Relaxed structures: I-42d AgAlS2(110) on R-3m TlBiS2(01-12)

3 cells of AgAlS2(110) on 4 of TlBiS2(01-12), with [1-10] along [2-1-10]; the film is strained by +1.6% and +0.2% in the plane and −0.7% along its normal. The learned potential PET-MAD placed the film on the substrate, for up to three pairs of terminations. DFT then relaxed up to 6 Å on each side of the interface, with the rest of the substrate held and the rest of the film rigid, and the same atoms of each slab alone.

The interface (27 Ag, 27 Al, 28 Bi, 110 S and 28 Tl atoms), relaxed in r2SCAN+rVV10:
220
Lattice="-8.201 0 0 -4.1005 -15.4457 0 0 0 56" pbc="T T F"
S -8.205 -9.392 7.221
S -4.104 -9.392 7.221
S -8.205 -1.67 7.221
S -4.104 -1.67 7.221
Tl -8.205 -14.542 8.431
Tl -4.105 -14.542 8.431
Tl -8.205 -6.82 8.431
Tl -4.105 -6.82 8.431
Bi -10.257 -10.358 8.673
Bi -6.157 -10.358 8.673
Bi -6.157 -2.635 8.673
Bi -2.056 -2.635 8.673
S -10.255 -8.291 10.299
S -6.154 -8.291 10.299
S -6.154 -0.568 10.299
S -2.054 -0.568 10.299
S -8.201 -11.55 10.473
S -4.101 -11.55 10.473
S -8.201 -3.827 10.473
S -4.101 -3.827 10.473
Tl -10.248 -13.207 12.035
Tl -6.148 -13.207 12.035
Tl -6.148 -5.484 12.035
Tl -2.047 -5.484 12.035
Bi -8.201 -9.437 12.084
Bi -4.101 -9.437 12.084
Bi -8.201 -1.714 12.084
Bi -4.101 -1.714 12.084
S -10.251 -10.435 13.7
S -6.151 -10.435 13.7
S -6.151 -2.713 13.7
S -2.05 -2.713 13.7
S -8.201 -14.808 13.864
S -4.101 -14.808 13.864
S -8.201 -7.085 13.864
S -4.101 -7.085 13.864
Tl -8.201 -12.077 15.472
Tl -4.101 -12.077 15.472
Bi -10.251 -8.216 15.472
Bi -6.151 -8.216 15.472
Tl -8.201 -4.354 15.472
Tl -4.101 -4.354 15.472
Bi -6.151 -0.493 15.472
Bi -2.05 -0.493 15.472
S -8.201 -9.347 17.08
S -4.101 -9.347 17.08
S -8.201 -1.624 17.08
S -4.101 -1.624 17.08
S -10.251 -13.719 17.244
S -6.151 -13.719 17.244
S -6.151 -5.996 17.244
S -2.05 -5.996 17.244
Bi -8.201 -14.85 18.852
Bi -4.101 -14.85 18.852
Tl -10.251 -10.989 18.852
Tl -6.151 -10.989 18.852
Bi -8.201 -7.127 18.852
Bi -4.101 -7.127 18.852
Tl -6.151 -3.266 18.852
Tl -2.05 -3.266 18.852
S -10.251 -8.258 20.46
S -6.151 -8.258 20.46
S -6.151 -0.535 20.46
S -2.05 -0.535 20.46
S -8.201 -12.63 20.624
S -4.101 -12.63 20.624
S -8.201 -4.907 20.624
S -4.101 -4.907 20.624
Bi -10.251 -13.761 22.232
Bi -6.151 -13.761 22.232
Tl -8.201 -9.9 22.232
Tl -4.101 -9.9 22.232
Bi -6.151 -6.039 22.232
Bi -2.05 -6.039 22.232
Tl -8.201 -2.177 22.232
Tl -4.101 -2.177 22.232
S -8.201 -14.893 23.84
S -4.101 -14.893 23.84
S -8.201 -7.17 23.84
S -4.101 -7.17 23.84
S -10.251 -11.542 24.005
S -6.151 -11.542 24.005
S -6.151 -3.819 24.005
S -2.05 -3.819 24.005
Bi -4.104 -12.608 25.58
Tl -10.251 -8.855 25.556
Tl -6.149 -8.849 25.597
Bi -8.23 -4.977 25.579
Bi -4.088 -4.939 25.606
Bi -8.192 -12.585 25.666
Tl -2.079 -1.148 25.732
Tl -6.149 -1.233 25.778
S -2.068 -6.215 27.032
S -6.136 -6.129 27.06
S -8.204 -10.412 27.238
S -4.08 -10.434 27.265
S -10.204 -13.74 27.402
S -6.183 -13.655 27.396
S -4.153 -2.922 27.611
S -8.186 -2.994 27.668
Bi -10.326 -11.584 28.924
Bi -6.1 -11.529 29.025
Bi -6.23 -4.359 28.961
Bi -2.04 -4.487 29.096
Tl -8.115 -15.353 29.323
Tl -4.121 -15.269 29.251
Tl -10.113 -8.225 29.448
Tl -6.276 -8.186 29.367
S -8.223 -6.075 30.014
S -4.06 -6.241 30.058
S -4.085 -12.631 30.375
S -8.189 -12.526 30.547
S -10.327 -15.186 31.771
S -6.243 -9.726 31.934
S -2.294 -3.874 31.927
Al -3.921 -5.389 32.164
Al -8.013 -11.011 32.257
Ag -3.986 -10.85 32.272
S -9.907 -9.711 32.283
S -5.805 -14.892 32.41
S -5.931 -4.358 32.389
Ag -8.436 -5.352 32.522
Ag -4.019 -0.435 32.649
Al -7.946 -0.377 32.931
S -3.749 -7.029 33.787
Ag -10.188 -13.743 33.881
S -7.992 -12.33 34.109
Al -10.126 -8.361 34.089
Ag -5.951 -8.404 34.088
Al -6.081 -13.521 34.224
S -8.231 -7.12 34.329
Ag -1.909 -3.482 34.339
Al -6.009 -3.26 34.309
S -7.93 -2.045 34.334
S -4.147 -12.347 34.402
S -4.121 -2.054 34.544
S -10.341 -9.645 35.971
S -6.221 -14.834 36.059
Ag -3.985 -5.985 36.102
S -6.178 -4.627 36.097
Al -3.958 -10.982 36.214
Al -8.051 -5.882 36.209
Ag -8.093 -10.885 36.258
Al -3.974 -0.659 36.281
S -9.902 -14.779 36.35
S -5.816 -9.682 36.358
Ag -8.058 -0.49 36.394
S -1.746 -4.677 36.487
S -3.766 -12.291 38.064
S -7.867 -7.142 38.064
S -3.766 -1.994 38.064
Al -10.101 -13.557 38.238
Ag -6.002 -13.553 38.233
Ag -10.102 -8.405 38.233
Al -6 -8.409 38.238
Ag -6.002 -3.256 38.233
Al -1.9 -3.26 38.238
S -8.235 -12.293 38.416
S -4.135 -7.144 38.416
S -8.235 -1.996 38.416
S -10.284 -14.87 40.063
S -6.183 -9.721 40.063
S -2.083 -4.573 40.063
Al -8.052 -10.983 40.243
Ag -3.949 -10.979 40.243
Ag -8.049 -5.831 40.243
Al -3.951 -5.834 40.243
Al -8.052 -0.686 40.243
Ag -3.949 -0.682 40.243
S -5.815 -14.864 40.416
S -9.915 -9.715 40.416
S -5.815 -4.567 40.416
S -7.867 -12.291 42.072
S -3.766 -7.142 42.072
S -7.867 -1.994 42.072
Ag -10.102 -13.553 42.241
Al -6 -13.557 42.245
Al -10.101 -8.409 42.245
Ag -6.002 -8.405 42.241
Al -6 -3.26 42.245
Ag -1.901 -3.256 42.241
S -4.135 -12.293 42.424
S -8.235 -7.144 42.424
S -4.135 -1.996 42.424
S -6.19 -14.852 44.1
S -10.29 -9.703 44.1
S -6.19 -4.555 44.1
Al -3.956 -10.986 44.247
Ag -8.039 -10.947 44.247
Al -8.057 -5.838 44.247
Ag -3.938 -5.798 44.247
Al -3.956 -0.689 44.247
Ag -8.039 -0.65 44.247
S -9.903 -14.844 44.422
S -5.803 -9.695 44.422
S -1.702 -4.547 44.422
S -3.794 -12.348 46.034
S -7.894 -7.2 46.034
S -3.794 -2.051 46.034
Al -10.071 -13.53 46.273
Al -5.97 -8.381 46.273
Al -1.869 -3.232 46.273
S -8.149 -12.324 46.415
S -4.048 -7.176 46.415
S -8.149 -2.027 46.415
Ag -5.918 -13.818 46.473
Ag -10.019 -8.67 46.473
Ag -5.918 -3.521 46.473
Al -8.213 -10.519 47.727
Al -4.112 -5.37 47.727
Al -8.213 -0.222 47.727
Ag -3.822 -10.544 47.809
Ag -7.923 -5.396 47.809
Ag -3.822 -0.247 47.809
S -10.31 -14.78 48.112
S -6.209 -9.632 48.112
S -2.109 -4.483 48.112
S -5.808 -14.863 48.759
S -9.908 -9.714 48.759
S -5.808 -4.566 48.759

The strained slab of I-42d AgAlS2(110) alone (27 Ag, 27 Al and 54 S atoms), relaxed in r2SCAN+rVV10:
108
Lattice="-8.201 0 0 -4.1005 -15.4457 0 0 0 30.24" pbc="T T F"
S -10.298 -14.848 6.598
S -6.197 -9.7 6.598
S -2.097 -4.551 6.598
S -5.798 -14.776 7.238
S -9.899 -9.627 7.238
S -5.798 -4.479 7.238
Ag -4.084 -10.547 7.536
Ag -8.185 -5.399 7.536
Ag -4.084 -0.25 7.536
Al -7.896 -10.531 7.615
Al -3.796 -5.383 7.615
Al -7.897 -0.234 7.614
Ag -10.17 -13.799 8.876
S -7.947 -12.323 8.942
Ag -6.069 -8.65 8.876
S -3.846 -7.175 8.942
Ag -1.968 -3.501 8.876
S -7.947 -2.026 8.942
Al -6.023 -13.531 9.088
Al -10.123 -8.383 9.088
Al -6.023 -3.234 9.088
S -4.109 -12.337 9.321
S -8.209 -7.188 9.321
S -4.109 -2.04 9.321
S -6.194 -14.848 10.932
S -10.294 -9.699 10.932
S -6.194 -4.551 10.932
Al -3.943 -10.984 11.118
Ag -8.047 -10.94 11.125
Al -8.044 -5.835 11.118
Ag -3.947 -5.792 11.126
Al -3.943 -0.687 11.118
Ag -8.048 -0.643 11.125
S -9.901 -14.837 11.254
S -5.801 -9.688 11.254
S -1.7 -4.539 11.254
S -3.764 -12.287 12.942
S -7.865 -7.139 12.942
S -3.764 -1.99 12.942
Al -10.099 -13.554 13.115
Ag -6 -13.55 13.111
Ag -10.1 -8.402 13.111
Al -5.998 -8.406 13.115
Ag -6 -3.253 13.111
Al -1.898 -3.257 13.115
S -8.233 -12.289 13.294
S -4.133 -7.141 13.294
S -8.233 -1.992 13.294
S -10.282 -14.866 14.94
S -6.181 -9.718 14.94
S -2.081 -4.569 14.94
Al -8.05 -10.979 15.121
Ag -3.947 -10.976 15.121
Ag -8.047 -5.827 15.121
Al -3.949 -5.831 15.121
Al -8.05 -0.682 15.121
Ag -3.947 -0.678 15.121
S -5.813 -14.861 15.294
S -9.913 -9.712 15.294
S -5.813 -4.563 15.294
S -7.865 -12.287 16.949
S -3.764 -7.139 16.949
S -7.865 -1.99 16.949
Ag -10.1 -13.55 17.118
Al -5.998 -13.554 17.123
Al -10.099 -8.406 17.123
Ag -6 -8.402 17.118
Al -5.998 -3.257 17.123
Ag -1.899 -3.253 17.118
S -4.133 -12.289 17.301
S -8.233 -7.141 17.301
S -4.133 -1.992 17.301
S -6.188 -14.848 18.978
S -10.288 -9.7 18.978
S -6.188 -4.551 18.978
Al -3.954 -10.983 19.125
Ag -8.037 -10.944 19.124
Al -8.055 -5.834 19.125
Ag -3.936 -5.795 19.124
Al -3.954 -0.686 19.125
Ag -8.037 -0.646 19.124
S -9.901 -14.841 19.3
S -5.801 -9.692 19.3
S -1.7 -4.543 19.3
S -3.792 -12.345 20.912
S -7.892 -7.196 20.912
S -3.792 -2.048 20.912
Al -10.069 -13.526 21.151
Al -5.968 -8.378 21.151
Al -1.867 -3.229 21.151
S -8.147 -12.321 21.293
S -4.046 -7.172 21.293
S -8.147 -2.024 21.293
Ag -5.916 -13.815 21.351
Ag -10.017 -8.666 21.351
Ag -5.916 -3.518 21.351
Al -8.211 -10.515 22.605
Al -4.111 -5.367 22.605
Al -8.211 -0.218 22.605
Ag -3.82 -10.541 22.687
Ag -7.921 -5.393 22.687
Ag -3.82 -0.244 22.687
S -10.308 -14.777 22.989
S -6.207 -9.628 22.989
S -2.107 -4.48 22.989
S -5.806 -14.86 23.637
S -9.906 -9.711 23.637
S -5.806 -4.563 23.637
